Relaxed structures: Pbcm TlF(100) on Pm-3m LaAlO3(110)

3 cells of TlF(100) on 4 of LaAlO3(110), with [010] along [1-10]; the film is strained by −0.2% and −0.3% in the plane and +0.5% along its normal. The learned potential PET-MAD placed the film on the substrate, for up to three pairs of terminations. DFT then relaxed up to 6 Å on each side of the interface, with the rest of the substrate held and the rest of the film rigid, and the same atoms of each slab alone.

The interface (28 Al, 36 F, 28 La, 84 O and 36 Tl atoms), relaxed in r2SCAN+rVV10:
212
Lattice="0 5.3384 0 -15.0994 0 0 0 0 50.4" pbc="T T F"
O -13.211 4.324 7.269
O -9.436 4.324 7.269
O -5.662 4.324 7.269
O -1.887 4.324 7.269
O -11.324 2.528 8.17
O -7.549 2.528 8.17
O -3.774 2.528 8.17
O 0.001 2.528 8.17
La -11.324 5.275 8.234
La -7.549 5.275 8.234
La -3.774 5.275 8.234
La 0.001 5.275 8.234
Al -13.21 2.824 8.343
Al -9.435 2.824 8.343
Al -5.661 2.824 8.343
Al -1.886 2.824 8.343
O -13.21 1.278 9.478
O -9.435 1.278 9.478
O -5.661 1.278 9.478
O -1.886 1.278 9.478
O -13.212 3.895 9.795
O -9.437 3.895 9.795
O -5.662 3.895 9.795
O -1.887 3.895 9.795
Al -13.211 0.003 10.953
O -11.324 0.019 10.953
Al -9.436 0.003 10.953
O -7.549 0.019 10.953
Al -5.661 0.003 10.953
O -3.775 0.019 10.953
Al -1.887 0.003 10.953
O 0 0.019 10.953
La -11.326 2.647 10.979
La -7.551 2.647 10.979
La -3.777 2.647 10.979
La -0.002 2.647 10.979
O -13.211 1.38 12.247
O -9.436 1.38 12.247
O -5.662 1.38 12.247
O -1.887 1.38 12.247
O -13.21 4.064 12.361
O -9.435 4.064 12.361
O -5.66 4.064 12.361
O -1.885 4.064 12.361
La -11.325 0 13.629
La -7.55 0 13.629
La -3.775 0 13.629
La 0 0 13.629
Al -13.212 2.669 13.629
O -11.325 2.669 13.629
Al -9.437 2.669 13.629
O -7.55 2.669 13.629
Al -5.662 2.669 13.629
O -3.775 2.669 13.629
Al -1.887 2.669 13.629
O 0 2.669 13.629
O -13.212 1.335 14.964
O -9.437 1.335 14.964
O -5.662 1.335 14.964
O -1.887 1.335 14.964
O -13.212 4.004 14.964
O -9.437 4.004 14.964
O -5.662 4.004 14.964
O -1.887 4.004 14.964
Al -13.212 0 16.298
O -11.325 0 16.298
Al -9.437 0 16.298
O -7.55 0 16.298
Al -5.662 0 16.298
O -3.775 0 16.298
Al -1.887 0 16.298
O 0 0 16.298
La -11.325 2.669 16.298
La -7.55 2.669 16.298
La -3.775 2.669 16.298
La 0 2.669 16.298
O -13.212 1.335 17.633
O -9.437 1.335 17.633
O -5.662 1.335 17.633
O -1.887 1.335 17.633
O -13.212 4.004 17.633
O -9.437 4.004 17.633
O -5.662 4.004 17.633
O -1.887 4.004 17.633
La -11.325 0 18.968
La -7.55 0 18.968
La -3.775 0 18.968
La 0 0 18.968
Al -13.212 2.669 18.968
O -11.325 2.669 18.968
Al -9.437 2.669 18.968
O -7.55 2.669 18.968
Al -5.662 2.669 18.968
O -3.775 2.669 18.968
Al -1.887 2.669 18.968
O 0 2.669 18.968
O -13.213 4.074 20.235
O -9.431 4.073 20.239
O -5.669 4.074 20.236
O -1.884 4.072 20.237
O -13.204 1.393 20.37
O -9.44 1.392 20.376
O -5.662 1.394 20.374
O -1.893 1.392 20.367
O 0 0.038 21.647
La -11.329 2.647 21.633
La -7.549 2.647 21.625
La -3.77 2.647 21.631
La -0.003 2.651 21.622
Al -13.212 0.003 21.653
O -11.325 0.015 21.664
O -7.55 0.033 21.671
O -3.774 0.018 21.654
Al -1.888 0.004 21.651
Al -9.438 5.335 21.658
Al -5.661 5.338 21.655
O -13.227 3.888 22.798
O -9.43 3.878 22.804
O -5.665 3.881 22.8
O -1.876 3.893 22.8
O -1.891 1.269 23.145
O -9.451 1.244 23.166
O -13.212 1.261 23.151
O -5.643 1.251 23.159
Al -13.219 2.825 24.245
Al -9.438 2.8 24.249
Al -5.657 2.81 24.245
Al -1.883 2.831 24.248
O -7.545 2.514 24.382
O -11.335 2.554 24.385
O -3.765 2.564 24.391
O -0.003 2.551 24.401
La -11.317 5.288 24.413
La -7.552 5.281 24.403
La -3.78 5.298 24.404
La 0.001 5.31 24.384
O -9.422 4.245 25.349
O -13.206 4.304 25.335
O -5.681 4.265 25.342
O -1.888 4.322 25.334
Tl -7.289 3.068 27.731
Tl -14.842 0.471 27.833
Tl -4.712 0.529 27.795
Tl -9.818 0.602 27.769
Tl -12.302 3.01 27.792
Tl -2.233 2.953 27.807
F -7.267 0.178 28.365
F -12.333 0.068 28.512
F -14.815 3.465 28.554
F -4.771 3.554 28.558
F -9.788 3.664 28.594
F -2.226 5.308 28.593
F -4.766 0.822 30.138
F -9.789 0.89 30.134
F -14.82 0.776 30.163
F -7.274 2.815 30.215
F -2.241 2.738 30.299
F -12.309 2.785 30.278
Tl -12.288 0.382 30.947
Tl -7.286 0.405 30.865
Tl -2.25 0.356 30.99
Tl -14.823 3.193 30.975
Tl -4.766 3.219 30.961
Tl -9.784 3.251 30.976
Tl -14.822 0.568 33.839
Tl -9.789 0.568 33.839
Tl -4.756 0.568 33.839
Tl -12.305 3.097 33.839
Tl -7.272 3.097 33.839
Tl -2.239 3.097 33.839
F -12.305 0.164 34.597
F -7.272 0.164 34.597
F -2.239 0.164 34.597
F -14.822 3.501 34.597
F -9.789 3.501 34.597
F -4.755 3.501 34.597
F -14.822 0.832 36.262
F -9.789 0.832 36.262
F -4.756 0.832 36.262
F -12.305 2.833 36.262
F -7.272 2.833 36.262
F -2.239 2.833 36.262
Tl -12.305 0.428 37.021
Tl -7.272 0.428 37.021
Tl -2.239 0.428 37.021
Tl -14.822 3.237 37.021
Tl -9.789 3.237 37.021
Tl -4.756 3.237 37.021
Tl -14.825 0.564 39.943
Tl -9.792 0.564 39.943
Tl -4.759 0.564 39.943
Tl -12.307 3.103 39.941
Tl -7.274 3.103 39.941
Tl -2.24 3.103 39.941
F -12.308 0.175 40.7
F -7.275 0.175 40.7
F -2.242 0.175 40.7
F -14.822 3.497 40.705
F -9.789 3.497 40.705
F -4.756 3.497 40.705
F -14.822 0.83 42.361
F -9.788 0.83 42.361
F -4.755 0.83 42.361
F -12.304 2.858 42.362
F -7.271 2.858 42.362
F -2.238 2.858 42.362
Tl -12.306 0.447 43.124
Tl -7.273 0.447 43.124
Tl -2.24 0.447 43.124
Tl -14.825 3.236 43.131
Tl -9.792 3.236 43.131
Tl -4.759 3.236 43.131

The strained slab of Pbcm TlF(100) alone (36 F and 36 Tl atoms), relaxed in r2SCAN+rVV10:
72
Lattice="0 5.3384 0 -15.0994 0 0 0 0 28.8" pbc="T T F"
Tl -14.819 0.561 6.712
Tl -9.787 0.562 6.711
Tl -4.755 0.562 6.713
Tl -12.303 3.117 6.712
Tl -7.271 3.116 6.713
Tl -2.237 3.116 6.71
F -12.303 0.191 7.481
F -7.271 0.19 7.48
F -2.237 0.19 7.48
F -14.821 3.488 7.483
F -9.787 3.49 7.484
F -4.754 3.488 7.482
F -14.821 0.84 9.116
F -9.788 0.84 9.115
F -4.753 0.839 9.116
F -12.305 2.843 9.117
F -7.272 2.843 9.118
F -2.238 2.841 9.116
Tl -12.305 0.442 9.889
Tl -7.271 0.442 9.889
Tl -2.238 0.44 9.889
Tl -14.821 3.238 9.89
Tl -9.788 3.239 9.89
Tl -4.755 3.238 9.892
Tl -14.821 0.57 12.809
Tl -9.788 0.57 12.809
Tl -4.755 0.57 12.809
Tl -12.304 3.099 12.809
Tl -7.271 3.099 12.809
Tl -2.238 3.099 12.809
F -12.304 0.167 13.568
F -7.271 0.167 13.568
F -2.238 0.167 13.568
F -14.821 3.503 13.568
F -9.788 3.503 13.568
F -4.754 3.503 13.568
F -14.821 0.834 15.232
F -9.788 0.834 15.232
F -4.755 0.834 15.232
F -12.304 2.836 15.232
F -7.271 2.836 15.232
F -2.238 2.836 15.232
Tl -12.304 0.43 15.991
Tl -7.271 0.43 15.991
Tl -2.238 0.43 15.991
Tl -14.821 3.24 15.991
Tl -9.788 3.24 15.991
Tl -4.755 3.24 15.991
Tl -14.824 0.567 18.913
Tl -9.791 0.567 18.913
Tl -4.758 0.567 18.913
Tl -12.306 3.105 18.912
Tl -7.272 3.105 18.912
Tl -2.239 3.105 18.912
F -12.307 0.178 19.67
F -7.274 0.178 19.67
F -2.241 0.178 19.67
F -14.821 3.499 19.676
F -9.788 3.499 19.676
F -4.755 3.499 19.676
F -14.82 0.832 21.331
F -9.787 0.832 21.331
F -4.754 0.832 21.331
F -12.303 2.86 21.332
F -7.27 2.86 21.332
F -2.237 2.86 21.332
Tl -12.305 0.45 22.094
Tl -7.272 0.45 22.094
Tl -2.239 0.45 22.094
Tl -14.824 3.238 22.101
Tl -9.791 3.238 22.101
Tl -4.758 3.238 22.101
